Relaxed structures from a DFT study of Al on Si's site at the C core of the basal 90° Shockley partial in SiC (P63mc)

They can include metastable forms and reference structures, such as a clean host or a free molecule. Learned potentials proposed many of the starting structures, and made any amorphous part.

The defect in the dipole's cell (AlC448Si447, charge +1), relaxed in r2SCAN:
896
Lattice="19.5527 -20.1928 -1.5565 17.7566 20.1928 1.5522 0 0 12.3107" pbc="T T T"
C 8.894 -5.507 -0.069
C 17.575 -17.965 -0.012
Si 19.369 -17.34 -0.007
C 19.452 -15.448 -0.009
Si 15.939 -14.793 -0.01
Si 21.242 -14.821 -0.009
C 15.969 -12.905 -0.011
C 21.282 -12.92 -0.011
Si 14.206 -12.274 -0.012
Si 19.512 -12.287 -0.011
Si 24.851 -12.306 -0.018
C 14.205 -10.403 -0.013
C 19.52 -10.395 -0.011
C 24.864 -10.395 -0.013
Si 12.43 -9.791 -0.015
Si 17.743 -9.766 -0.011
Si 23.083 -9.755 -0.011
Si 28.433 -9.761 -0.015
C 12.413 -7.92 -0.021
C 17.722 -7.874 -0.011
C 23.076 -7.843 -0.009
C 28.442 -7.83 -0.008
Si 8.886 -7.355 -0.038
Si 14.174 -7.287 -0.014
Si 19.49 -7.241 -0.009
Si 24.858 -7.2 -0.008
Si 30.235 -7.209 -0.016
C 14.135 -5.413 -0.011
C 19.438 -5.351 -0.008
C 24.83 -5.286 -0.003
C 30.261 -5.289 -0.02
Si 10.651 -4.892 -0.025
Si 5.413 -4.814 -0.025
Si 15.877 -4.751 -0.007
Si 21.202 -4.708 -0.009
Si 32.082 -4.693 -0.011
Si 26.619 -4.624 0.029
C 10.671 -3.065 -0.021
C 5.496 -2.924 -0.023
C 15.78 -2.861 0
C 21.089 -2.811 -0.011
C 32.162 -2.784 -0.016
Si 13.993 -2.261 0.003
Si 3.793 -2.239 0.01
Si 19.267 -2.199 -0.005
Si 24.648 -2.124 0.012
Si 30.376 -2.115 -0.028
C 13.786 -0.374 0.028
C 19.06 -0.314 -0.002
C 36.005 -0.303 -0.003
C 26.567 -2.685 0.087
C 4.056 -0.344 0.073
Si 11.975 0.204 0.07
Si 5.917 0.254 0.105
Si 27.183 0.545 0.354
Al 9.367 0.23 1.112
C 8.098 -3.019 1.347
Si 8.042 -4.873 1.45
Si 25.068 0.537 1.418
C 8.915 2.169 1.443
C 20.228 -17.979 1.535
Si 22.037 -17.358 1.539
C 22.117 -15.463 1.532
C 16.804 -15.432 1.528
Si 18.584 -14.806 1.529
Si 23.917 -14.846 1.526
C 13.325 -12.884 1.528
C 18.622 -12.912 1.528
C 23.952 -12.935 1.524
Si 16.857 -12.281 1.527
Si 22.177 -12.293 1.527
C 11.549 -10.412 1.525
C 16.86 -10.399 1.527
C 22.19 -10.393 1.528
C 27.539 -10.405 1.524
Si 9.773 -9.807 1.522
Si 15.085 -9.777 1.526
Si 20.408 -9.761 1.529
Si 25.76 -9.754 1.526
C 9.766 -7.945 1.509
C 15.065 -7.896 1.525
C 20.392 -7.861 1.53
C 25.762 -7.83 1.53
Si 11.532 -7.328 1.524
Si 16.825 -7.258 1.528
Si 22.167 -7.226 1.53
Si 27.549 -7.191 1.535
C 6.264 -5.45 1.512
C 11.513 -5.469 1.526
C 16.776 -5.373 1.531
C 22.12 -5.33 1.532
C 27.557 -5.268 1.546
Si 13.249 -4.796 1.528
Si 18.528 -4.727 1.532
Si 23.892 -4.679 1.534
Si 29.384 -4.661 1.533
C 2.892 -2.868 1.54
C 13.182 -2.915 1.541
C 18.417 -2.834 1.535
C 23.78 -2.782 1.535
C 29.453 -2.76 1.533
Si 6.397 -2.369 1.51
Si 11.413 -2.329 1.522
Si 16.612 -2.219 1.541
Si 21.94 -2.178 1.533
Si 33.116 -2.177 1.528
C 21.699 -0.293 1.53
C 33.352 -0.282 1.506
Si 19.894 0.329 1.54
Si 35.161 0.338 1.528
Si 29.929 0.402 1.518
C 19.725 2.22 1.542
Si 5.175 2.805 1.55
Si 10.723 2.755 1.526
Si 16.148 2.819 1.546
Si 21.466 2.868 1.54
Si 31.859 2.898 1.544
C 5.245 4.703 1.539
C 10.682 4.664 1.535
C 16.065 4.71 1.543
C 21.395 4.75 1.545
C 31.92 4.78 1.543
Si 7.053 5.318 1.513
Si 12.463 5.313 1.541
Si 17.834 5.354 1.543
Si 23.144 5.406 1.55
Si 28.426 5.461 1.547
C 7.074 7.238 1.529
C 12.442 7.226 1.542
C 17.796 7.25 1.543
C 23.118 7.283 1.546
C 28.425 7.322 1.542
Si 10.653 7.854 1.539
Si 16.01 7.868 1.543
Si 21.34 7.889 1.544
Si 26.65 7.918 1.546
C 10.657 9.774 1.543
C 16.006 9.764 1.544
C 21.329 9.766 1.542
C 26.644 9.776 1.537
Si 14.229 10.4 1.544
Si 19.557 10.396 1.543
Si 24.867 10.384 1.539
C 14.252 12.309 1.547
C 19.573 12.288 1.544
C 24.867 12.25 1.533
Si 16.041 12.928 1.547
Si 21.349 12.899 1.541
C 16.096 14.824 1.549
C 21.392 14.783 1.542
Si 17.893 15.449 1.549
Si 27.658 -2.103 1.601
C 11.184 -0.482 1.596
C 1.344 -0.315 1.552
C 16.396 -0.333 1.559
Si 3.151 0.308 1.568
Si 14.568 0.279 1.584
C 3.348 2.198 1.554
C 14.378 2.173 1.551
C 30.083 2.289 1.556
C 24.915 2.383 1.551
Si 26.663 2.997 1.598
C 26.665 4.847 1.571
C 18.004 17.347 1.556
Si 16.256 17.993 1.553
C 28.154 -0.242 1.717
C 6.795 -0.525 1.784
C 8.191 -0.558 2.576
Si 8.826 -2.369 2.904
Si 8.884 -7.34 3.043
C 8.881 -5.48 3.017
Si 10.624 -4.839 3.048
Si 24.683 -2.126 3.044
C 30.8 -0.251 3.017
C 24.412 -0.24 3.003
Si 7.935 2.75 2.978
C 7.944 4.665 3.04
C 17.571 -17.964 3.067
Si 19.365 -17.339 3.071
C 19.45 -15.447 3.069
Si 15.949 -14.781 3.068
Si 21.239 -14.82 3.068
C 15.976 -12.898 3.067
C 21.281 -12.919 3.066
Si 14.208 -12.276 3.068
Si 19.51 -12.287 3.067
Si 24.853 -12.307 3.061
C 14.207 -10.406 3.066
C 19.52 -10.396 3.068
C 24.865 -10.395 3.065
Si 12.433 -9.796 3.063
Si 17.742 -9.767 3.067
Si 23.083 -9.755 3.067
Si 28.433 -9.76 3.066
C 12.42 -7.93 3.058
C 17.721 -7.875 3.067
C 23.076 -7.844 3.068
C 28.442 -7.83 3.074
Si 14.176 -7.287 3.063
Si 19.489 -7.242 3.069
Si 24.858 -7.201 3.069
Si 30.235 -7.209 3.076
C 14.138 -5.413 3.065
C 19.437 -5.352 3.071
C 24.833 -5.289 3.069
C 30.263 -5.289 3.084
Si 5.417 -4.813 3.061
Si 15.877 -4.749 3.07
Si 21.2 -4.709 3.07
Si 32.088 -4.7 3.075
Si 26.622 -4.626 3.074
C 5.509 -2.927 3.064
C 10.584 -2.95 3.057
C 15.776 -2.856 3.078
C 21.084 -2.815 3.071
C 32.179 -2.801 3.079
C 26.573 -2.689 3.075
Si 13.983 -2.252 3.084
Si 3.792 -2.243 3.076
Si 19.265 -2.201 3.074
Si 30.408 -2.121 3.071
C 13.705 -0.37 3.142
C 3.984 -0.344 3.104
C 19.053 -0.316 3.074
C 35.999 -0.302 3.076
Si 0.504 0.323 3.094
Si 17.248 0.31 3.086
Si 22.549 0.362 3.05
Si 32.56 0.367 3.056
C 6.062 2.147 3.075
C 11.65 2.11 3.086
C 17.07 2.203 3.082
C 22.355 2.247 3.081
C 32.706 2.256 3.078
C 27.526 2.375 3.145
Si 13.444 2.775 3.089
Si 18.822 2.844 3.079
Si 24.068 2.934 3.101
Si 34.485 2.874 3.078
Si 29.278 3.002 3.09
C 13.372 4.677 3.082
C 18.74 4.73 3.081
C 24.03 4.801 3.099
C 29.299 4.849 3.082
Si 9.754 5.285 3.069
Si 15.152 5.332 3.083
Si 20.497 5.375 3.082
Si 25.781 5.448 3.105
Si 31.07 5.438 3.082
C 9.756 7.213 3.078
C 15.12 7.237 3.082
C 20.462 7.263 3.082
C 25.769 7.311 3.089
Si 7.976 7.867 3.073
Si 13.331 7.859 3.082
Si 18.681 7.878 3.081
Si 23.993 7.906 3.084
Si 29.31 7.92 3.081
C 13.331 9.767 3.084
C 18.672 9.766 3.082
C 23.983 9.77 3.078
Si 11.553 10.418 3.082
Si 16.898 10.398 3.083
Si 22.212 10.392 3.08
C 11.569 12.344 3.086
C 16.92 12.298 3.084
C 22.22 12.273 3.079
Si 13.367 12.949 3.085
Si 18.701 12.918 3.084
Si 23.994 12.871 3.071
C 18.756 14.809 3.086
C 13.412 14.852 3.086
Si 20.542 15.429 3.083
Si 15.223 15.466 3.087
C 15.327 17.366 3.089
Si 18.913 17.98 3.094
Si 11.81 0.203 3.175
Si 5.772 0.27 3.164
Si 27.864 0.569 3.429
Si 8.327 0.24 4.335
C 8.06 -3.007 4.497
Si 29.981 0.542 4.488
C 8.785 2.097 4.512
C 20.226 -17.978 4.609
Si 22.034 -17.356 4.614
C 22.115 -15.462 4.606
C 16.802 -15.435 4.607
Si 18.583 -14.808 4.608
Si 23.916 -14.845 4.601
C 13.322 -12.89 4.607
C 18.622 -12.913 4.607
C 23.951 -12.934 4.6
Si 16.857 -12.28 4.607
Si 22.177 -12.293 4.604
C 11.55 -10.412 4.602
C 16.86 -10.399 4.607
C 22.19 -10.393 4.606
C 27.539 -10.406 4.602
Si 9.773 -9.808 4.597
Si 15.085 -9.775 4.605
Si 20.409 -9.76 4.606
Si 25.76 -9.753 4.605
C 9.767 -7.946 4.582
C 15.064 -7.894 4.604
C 20.394 -7.86 4.607
C 25.761 -7.829 4.608
Si 11.531 -7.325 4.588
Si 16.825 -7.257 4.606
Si 22.17 -7.223 4.608
Si 27.544 -7.182 4.613
C 6.259 -5.46 4.594
C 11.511 -5.463 4.582
C 16.775 -5.373 4.609
C 22.127 -5.325 4.609
C 27.535 -5.245 4.625
Si 8.024 -4.869 4.555
Si 13.252 -4.801 4.602
Si 18.528 -4.727 4.61
Si 23.904 -4.672 4.607
Si 29.339 -4.611 4.609
C 2.896 -2.862 4.617
C 13.186 -2.922 4.613
C 18.415 -2.834 4.613
C 23.814 -2.766 4.6
C 29.336 -2.633 4.606
Si 11.419 -2.368 4.625
Si 6.381 -2.293 4.611
Si 16.614 -2.218 4.617
Si 21.952 -2.176 4.604
Si 33.128 -2.177 4.609
C 1.361 -0.316 4.639
C 16.41 -0.332 4.625
C 21.703 -0.293 4.584
C 33.355 -0.283 4.607
Si 14.596 0.284 4.639
Si 19.893 0.329 4.604
Si 35.159 0.339 4.617
Si 25.116 0.393 4.595
C 3.363 2.192 4.638
C 14.395 2.178 4.623
C 19.721 2.22 4.617
C 24.958 2.286 4.631
C 30.136 2.387 4.621
Si 10.68 2.683 4.601
Si 5.197 2.793 4.637
Si 16.158 2.823 4.621
Si 21.46 2.868 4.617
Si 31.892 2.939 4.619
C 10.651 4.62 4.612
C 5.251 4.695 4.621
C 16.07 4.713 4.62
C 21.393 4.751 4.621
C 26.662 4.834 4.647
C 31.938 4.807 4.619
Si 7.059 5.308 4.596
Si 12.449 5.294 4.618
Si 17.837 5.356 4.62
Si 23.138 5.418 4.626
Si 28.425 5.451 4.63
C 7.076 7.232 4.61
C 12.434 7.215 4.619
C 17.798 7.251 4.621
C 23.114 7.29 4.623
C 28.425 7.315 4.622
Si 10.651 7.855 4.616
Si 16.012 7.869 4.62
Si 21.338 7.892 4.621
Si 26.651 7.916 4.625
C 10.657 9.775 4.62
C 16.007 9.765 4.621
C 21.328 9.768 4.619
C 26.643 9.774 4.615
Si 14.229 10.403 4.621
Si 19.557 10.397 4.621
Si 24.868 10.386 4.616
C 14.252 12.312 4.623
C 19.573 12.289 4.621
C 24.868 12.256 4.61
Si 16.041 12.929 4.623
Si 21.349 12.9 4.619
C 16.096 14.826 4.625
C 21.394 14.784 4.619
Si 17.894 15.451 4.626
C 18.004 17.351 4.632
Si 16.254 17.994 4.63
Si 27.386 -2.075 4.668
C 6.58 -0.392 4.709
Si 3.182 0.302 4.669
Si 26.666 2.979 4.672
C 11.024 -0.539 4.833
C 26.895 -0.235 4.781
C 9.484 -0.553 5.517
Si 8.978 -2.385 5.972
C 17.575 -17.965 6.143
Si 19.368 -17.34 6.148
C 19.452 -15.449 6.147
Si 15.939 -14.793 6.145
Si 21.241 -14.821 6.146
C 15.969 -12.905 6.145
C 21.282 -12.92 6.144
Si 14.206 -12.274 6.144
Si 19.511 -12.287 6.145
Si 24.851 -12.307 6.138
C 14.205 -10.404 6.142
C 19.52 -10.395 6.145
C 24.864 -10.396 6.143
Si 12.43 -9.791 6.141
Si 17.743 -9.766 6.144
Si 23.083 -9.755 6.144
Si 28.433 -9.761 6.141
C 12.414 -7.919 6.135
C 17.722 -7.874 6.145
C 23.076 -7.844 6.147
C 28.443 -7.83 6.147
Si 8.885 -7.353 6.118
Si 14.173 -7.284 6.142
Si 19.49 -7.241 6.146
Si 24.858 -7.2 6.148
Si 30.235 -7.209 6.139
C 8.892 -5.505 6.09
C 14.133 -5.408 6.145
C 19.439 -5.351 6.147
C 30.261 -5.288 6.135
Si 10.647 -4.889 6.134
Si 5.41 -4.812 6.132
Si 15.877 -4.75 6.148
Si 21.202 -4.708 6.147
Si 32.083 -4.693 6.144
C 10.655 -3.058 6.145
C 5.49 -2.926 6.133
C 21.09 -2.811 6.144
C 32.162 -2.784 6.139
Si 19.268 -2.199 6.15
Si 30.376 -2.115 6.127
C 24.253 -0.261 6.106
C 30.642 -0.22 6.082
Si 22.493 0.356 6.133
Si 32.502 0.374 6.127
C 11.687 2.12 6.143
Si 7.949 2.734 6.101
C 7.953 4.653 6.132
Si 9.757 5.284 6.148
Si 7.977 7.867 6.15
C 24.831 -5.286 6.152
Si 26.619 -4.624 6.185
C 15.778 -2.859 6.156
C 26.567 -2.685 6.242
Si 13.991 -2.256 6.157
Si 3.79 -2.237 6.166
Si 24.648 -2.124 6.167
C 13.787 -0.369 6.182
C 4.046 -0.343 6.23
C 19.061 -0.313 6.153
C 36.006 -0.304 6.151
Si 11.991 0.226 6.221
Si 0.5 0.324 6.168
Si 17.243 0.311 6.165
C 6.092 2.147 6.191
C 17.068 2.203 6.163
C 22.348 2.247 6.153
C 32.696 2.256 6.156
C 27.514 2.355 6.222
Si 13.463 2.792 6.154
Si 18.823 2.842 6.159
Si 24.064 2.937 6.153
Si 34.482 2.87 6.159
Si 29.269 2.954 6.176
C 13.38 4.687 6.157
C 18.74 4.729 6.16
C 24.028 4.802 6.159
C 29.292 4.821 6.168
Si 15.157 5.337 6.157
Si 20.498 5.374 6.16
Si 25.781 5.446 6.179
Si 31.064 5.428 6.16
C 9.757 7.213 6.154
C 15.123 7.239 6.159
C 20.463 7.262 6.16
C 25.769 7.31 6.166
Si 13.333 7.858 6.157
Si 18.681 7.878 6.16
Si 23.992 7.905 6.162
Si 29.31 7.921 6.159
C 13.333 9.765 6.159
C 18.672 9.766 6.159
C 23.983 9.77 6.156
Si 11.555 10.413 6.16
Si 16.898 10.398 6.16
Si 22.211 10.391 6.158
C 11.575 12.333 6.164
C 16.919 12.298 6.162
C 22.218 12.271 6.157
Si 13.37 12.946 6.164
Si 18.701 12.919 6.161
Si 23.992 12.867 6.151
C 13.418 14.848 6.167
C 18.756 14.811 6.163
Si 20.543 15.432 6.161
Si 15.226 15.465 6.166
C 15.334 17.365 6.169
Si 18.916 17.98 6.173
Si 5.919 0.25 6.294
Si 27.183 0.545 6.509
Si 9.408 0.207 7.356
C 8.072 -3.026 7.515
Si 8.032 -4.875 7.611
Si 25.068 0.537 7.574
C 8.966 2.1 7.573
C 20.227 -17.979 7.69
Si 22.036 -17.359 7.694
C 22.116 -15.464 7.687
C 16.804 -15.433 7.683
Si 18.583 -14.807 7.684
Si 23.916 -14.848 7.68
C 13.325 -12.884 7.683
C 18.622 -12.912 7.683
C 23.951 -12.936 7.679
Si 16.856 -12.281 7.682
Si 22.177 -12.294 7.682
C 11.549 -10.412 7.68
C 16.86 -10.399 7.682
C 22.19 -10.393 7.683
C 27.54 -10.405 7.679
Si 9.773 -9.808 7.677
Si 15.085 -9.777 7.681
Si 20.408 -9.761 7.684
Si 25.76 -9.754 7.682
C 9.766 -7.945 7.664
C 15.065 -7.896 7.679
C 20.392 -7.862 7.685
C 25.762 -7.831 7.686
Si 11.531 -7.326 7.679
Si 16.826 -7.258 7.683
Si 22.167 -7.226 7.685
Si 27.549 -7.191 7.69
C 6.258 -5.456 7.668
C 11.512 -5.466 7.682
C 16.776 -5.373 7.686
C 22.12 -5.33 7.687
C 27.557 -5.268 7.701
Si 13.245 -4.789 7.683
Si 18.529 -4.727 7.687
Si 23.892 -4.679 7.689
Si 29.384 -4.661 7.688
C 2.888 -2.87 7.696
C 13.171 -2.899 7.695
C 18.418 -2.834 7.689
C 23.78 -2.782 7.69
C 29.453 -2.76 7.688
Si 6.372 -2.358 7.677
Si 11.398 -2.313 7.679
Si 16.614 -2.218 7.695
Si 21.94 -2.177 7.688
Si 33.117 -2.177 7.683
C 11.157 -0.423 7.743
C 1.341 -0.316 7.709
C 16.399 -0.332 7.712
C 21.7 -0.293 7.685
C 33.352 -0.282 7.661
Si 3.148 0.305 7.727
Si 14.575 0.283 7.736
Si 19.894 0.329 7.695
Si 35.161 0.338 7.683
Si 29.929 0.402 7.674
C 3.348 2.196 7.71
C 14.382 2.176 7.706
C 19.725 2.22 7.698
C 30.083 2.289 7.712
C 24.914 2.383 7.707
Si 5.178 2.802 7.706
Si 10.753 2.757 7.674
Si 16.152 2.821 7.702
Si 21.466 2.868 7.696
Si 31.859 2.898 7.699
C 5.245 4.702 7.695
C 10.686 4.661 7.689
C 16.066 4.712 7.698
C 21.395 4.75 7.7
C 26.665 4.847 7.727
C 31.92 4.78 7.698
Si 7.054 5.314 7.668
Si 12.467 5.315 7.696
Si 17.835 5.355 7.698
Si 23.144 5.406 7.705
Si 28.426 5.461 7.702
C 7.075 7.235 7.685
C 12.442 7.226 7.697
C 17.797 7.25 7.698
C 23.118 7.283 7.701
C 28.425 7.322 7.697
Si 10.653 7.854 7.695
Si 16.011 7.869 7.699
Si 21.34 7.889 7.699
Si 26.65 7.918 7.702
C 10.658 9.773 7.698
C 16.007 9.764 7.699
C 21.329 9.766 7.697
C 26.644 9.776 7.692
Si 14.229 10.401 7.7
Si 19.557 10.396 7.698
Si 24.867 10.384 7.694
C 14.252 12.309 7.702
C 19.572 12.287 7.699
C 24.867 12.251 7.688
Si 16.041 12.928 7.702
Si 21.348 12.899 7.696
C 16.097 14.825 7.704
C 21.39 14.782 7.697
Si 17.894 15.449 7.704
C 18.006 17.348 7.709
Si 16.257 17.993 7.707
Si 27.658 -2.103 7.756
Si 26.663 2.997 7.753
C 6.734 -0.521 7.909
C 28.154 -0.242 7.873
C 8.257 -0.521 8.605
Si 8.808 -2.351 9.061
Si 7.94 2.725 9.133
C 17.571 -17.964 9.222
Si 19.365 -17.339 9.226
C 19.449 -15.447 9.224
Si 15.949 -14.781 9.223
Si 21.239 -14.82 9.223
C 15.976 -12.898 9.223
C 21.28 -12.919 9.222
Si 14.209 -12.276 9.223
Si 19.51 -12.287 9.223
Si 24.853 -12.308 9.215
C 14.207 -10.406 9.221
C 19.52 -10.396 9.223
C 24.866 -10.396 9.22
Si 12.433 -9.796 9.218
Si 17.742 -9.767 9.222
Si 23.084 -9.755 9.222
Si 28.433 -9.761 9.221
C 12.42 -7.93 9.212
C 17.721 -7.875 9.222
C 23.077 -7.844 9.224
C 28.442 -7.83 9.23
Si 8.884 -7.342 9.197
Si 14.176 -7.286 9.216
Si 19.489 -7.242 9.224
Si 24.858 -7.201 9.224
Si 30.235 -7.209 9.231
C 8.881 -5.485 9.17
C 14.138 -5.411 9.216
C 19.437 -5.352 9.226
C 24.833 -5.289 9.225
C 30.263 -5.289 9.239
Si 5.41 -4.819 9.217
Si 10.62 -4.833 9.201
Si 15.877 -4.749 9.224
Si 21.2 -4.709 9.226
Si 32.088 -4.7 9.23
Si 26.622 -4.626 9.23
C 5.495 -2.94 9.225
C 10.575 -2.94 9.207
C 15.778 -2.856 9.23
C 21.085 -2.815 9.226
C 32.18 -2.801 9.234
C 26.573 -2.689 9.231
Si 13.988 -2.251 9.237
Si 3.786 -2.248 9.235
Si 19.265 -2.201 9.23
Si 24.683 -2.126 9.2
Si 30.408 -2.121 9.226
C 19.053 -0.316 9.229
C 30.8 -0.251 9.172
C 35.997 -0.302 9.232
C 24.412 -0.24 9.158
Si 17.248 0.31 9.242
Si 22.549 0.363 9.206
Si 32.56 0.367 9.211
C 6.064 2.132 9.228
C 11.661 2.115 9.243
C 17.069 2.203 9.239
C 22.355 2.247 9.236
C 32.706 2.256 9.233
Si 13.45 2.78 9.247
Si 18.822 2.844 9.235
Si 34.485 2.873 9.233
Si 29.278 3.001 9.245
C 7.95 4.648 9.184
C 13.375 4.68 9.237
C 18.74 4.73 9.237
C 29.299 4.849 9.237
Si 9.757 5.279 9.223
Si 15.154 5.333 9.239
Si 20.497 5.375 9.238
Si 31.07 5.438 9.237
C 9.756 7.21 9.232
C 15.121 7.238 9.238
C 20.462 7.262 9.237
C 25.769 7.311 9.244
Si 7.977 7.866 9.226
Si 13.331 7.859 9.238
Si 18.681 7.878 9.237
Si 23.992 7.905 9.24
Si 29.31 7.92 9.237
C 13.332 9.767 9.239
C 18.672 9.765 9.237
C 23.983 9.77 9.233
Si 11.553 10.418 9.238
Si 16.898 10.398 9.238
Si 22.211 10.391 9.235
C 11.569 12.344 9.241
C 16.919 12.297 9.24
C 22.217 12.271 9.234
Si 13.367 12.949 9.24
Si 18.7 12.918 9.239
Si 23.991 12.869 9.227
C 18.754 14.808 9.241
C 13.412 14.852 9.241
Si 20.54 15.427 9.239
Si 15.223 15.466 9.243
C 15.327 17.366 9.244
C 13.711 -0.369 9.289
C 3.971 -0.349 9.269
Si 5.766 0.241 9.304
Si 11.837 0.211 9.335
Si 0.502 0.323 9.251
C 27.526 2.375 9.3
Si 24.068 2.933 9.257
C 24.03 4.801 9.254
Si 25.781 5.448 9.26
Si 18.911 17.979 9.25
Si 27.864 0.569 9.585
Si 8.351 0.212 10.42
C 8.053 -3.023 10.641
Si 29.981 0.542 10.643
C 9.767 -7.947 10.736
Si 11.531 -7.325 10.741
C 6.257 -5.466 10.749
C 11.513 -5.463 10.732
Si 8.021 -4.876 10.705
C 21.703 -0.294 10.739
C 8.787 2.088 10.664
Si 7.059 5.304 10.744
C 20.226 -17.977 10.764
Si 22.033 -17.355 10.768
C 22.116 -15.462 10.761
C 16.802 -15.434 10.762
Si 18.583 -14.808 10.764
Si 23.917 -14.845 10.755
C 13.322 -12.89 10.762
C 18.622 -12.913 10.762
C 23.951 -12.935 10.754
Si 16.857 -12.28 10.762
Si 22.177 -12.293 10.759
C 11.55 -10.412 10.757
C 16.86 -10.399 10.762
C 22.19 -10.393 10.761
C 27.538 -10.407 10.756
Si 9.774 -9.809 10.752
Si 15.085 -9.776 10.759
Si 20.409 -9.76 10.761
Si 25.76 -9.753 10.76
C 15.064 -7.894 10.758
C 20.394 -7.86 10.762
C 25.761 -7.829 10.764
Si 16.825 -7.257 10.761
Si 22.17 -7.223 10.763
Si 27.544 -7.182 10.769
C 16.775 -5.373 10.763
C 22.127 -5.325 10.764
C 27.535 -5.245 10.78
Si 13.255 -4.805 10.756
Si 18.528 -4.728 10.765
Si 23.904 -4.672 10.763
Si 29.339 -4.612 10.765
C 2.892 -2.864 10.777
C 13.198 -2.929 10.763
C 18.416 -2.835 10.768
C 23.813 -2.766 10.755
C 29.336 -2.633 10.761
Si 11.435 -2.373 10.768
Si 6.383 -2.305 10.758
Si 16.614 -2.219 10.772
Si 21.952 -2.176 10.759
Si 33.127 -2.178 10.765
Si 27.386 -2.074 10.823
C 6.606 -0.408 10.849
C 1.357 -0.317 10.799
C 16.409 -0.333 10.78
C 33.354 -0.283 10.762
Si 3.176 0.301 10.822
Si 14.594 0.283 10.796
Si 19.892 0.329 10.76
Si 35.159 0.339 10.773
Si 25.116 0.393 10.75
C 3.362 2.19 10.792
C 14.392 2.176 10.782
C 19.721 2.22 10.773
C 24.958 2.286 10.786
C 30.136 2.387 10.777
Si 10.677 2.679 10.757
Si 5.196 2.785 10.784
Si 16.156 2.822 10.778
Si 21.46 2.868 10.773
Si 31.892 2.939 10.774
Si 26.666 2.978 10.827
C 10.651 4.618 10.768
C 5.252 4.69 10.774
C 16.069 4.712 10.776
C 21.393 4.751 10.776
C 26.662 4.834 10.802
C 31.938 4.807 10.775
Si 12.448 5.292 10.774
Si 17.836 5.355 10.776
Si 23.138 5.418 10.782
Si 28.425 5.45 10.785
C 7.076 7.229 10.76
C 12.434 7.214 10.774
C 17.798 7.251 10.776
C 23.114 7.29 10.778
C 28.425 7.315 10.778
Si 10.651 7.854 10.771
Si 16.011 7.868 10.776
Si 21.338 7.891 10.776
Si 26.651 7.916 10.78
C 10.657 9.774 10.775
C 16.007 9.764 10.777
C 21.327 9.767 10.774
C 26.644 9.774 10.769
Si 14.229 10.403 10.777
Si 19.556 10.396 10.776
Si 24.868 10.385 10.771
C 14.251 12.312 10.779
C 19.571 12.287 10.777
C 24.868 12.254 10.765
Si 16.041 12.929 10.779
Si 21.347 12.898 10.774
C 16.096 14.825 10.781
C 21.389 14.779 10.775
Si 17.893 15.45 10.781
C 18.003 17.35 10.788
Si 16.253 17.994 10.786
C 26.895 -0.235 10.936
C 11.06 -0.548 10.954
C 9.523 -0.599 11.536
Si 9.002 -2.381 12.086
C 30.641 -0.22 12.237
C 24.253 -0.261 12.261
Si 0.497 0.325 12.325
Si 17.241 0.309 12.322
Si 22.493 0.356 12.288
Si 32.502 0.373 12.282
C 6.088 2.143 12.346
C 11.666 2.107 12.307
C 17.067 2.202 12.319
C 22.348 2.247 12.308
C 32.696 2.256 12.311
Si 7.944 2.742 12.258
Si 13.45 2.784 12.314
Si 18.822 2.841 12.315
Si 24.064 2.937 12.308
Si 34.482 2.87 12.314
Si 29.269 2.954 12.331
C 7.947 4.663 12.278
C 13.375 4.681 12.313
C 18.739 4.728 12.315
C 24.028 4.802 12.314
C 29.293 4.821 12.323
Si 9.754 5.284 12.302
Si 15.154 5.333 12.313
Si 20.497 5.374 12.316
Si 25.781 5.446 12.334
Si 31.064 5.428 12.315
C 9.757 7.213 12.309
C 15.121 7.237 12.314
C 20.462 7.262 12.316
C 25.769 7.31 12.321
Si 7.976 7.865 12.303
Si 13.332 7.857 12.312
Si 18.681 7.878 12.315
Si 23.993 7.905 12.317
Si 29.31 7.921 12.314
C 13.333 9.765 12.314
C 18.672 9.765 12.315
C 23.983 9.77 12.311
Si 11.555 10.413 12.315
Si 16.898 10.398 12.316
Si 22.21 10.39 12.313
C 11.575 12.332 12.319
C 16.919 12.298 12.317
C 22.217 12.269 12.312
Si 13.37 12.946 12.32
Si 18.7 12.918 12.316
Si 23.991 12.863 12.306
C 13.418 14.848 12.323
C 18.754 14.81 12.319
Si 20.541 15.43 12.317
Si 15.226 15.464 12.321
C 15.333 17.364 12.325
Si 18.914 17.98 12.331
C 27.515 2.355 12.378
